Relaxed crystal structures

ThNiSb (Pnma), relaxed in r2SCAN:
{"group": "Pnma", "cell": {"a": 8.611, "b": 4.255, "c": 7.506}, "sites": [["Th", "4c", -0.0052, 0.25, 0.2715], ["Ni", "4c", 0.2886, 0.25, 0.9108], ["Sb", "4c", 0.2674, 0.25, 0.5776]]}

ThCoSb (Pnma), no spin, relaxed in r2SCAN:
{"group": "Pnma", "cell": {"a": 8.415, "b": 4.636, "c": 7.006}, "sites": [["Th", "4c", 0.0042, 0.25, 0.2119], ["Co", "4c", 0.2132, 0.25, 0.981], ["Sb", "4c", 0.2136, 0.25, 0.6104]]}

YNiSn (Pnma), relaxed in PBE:
{"group": "Pnma", "cell": {"a": 7.159, "b": 4.472, "c": 7.703}, "sites": [["Y", "4c", 0.0131, 0.25, 0.2014], ["Ni", "4c", 0.2987, 0.25, 0.914], ["Sn", "4c", 0.1888, 0.25, 0.5864]]}
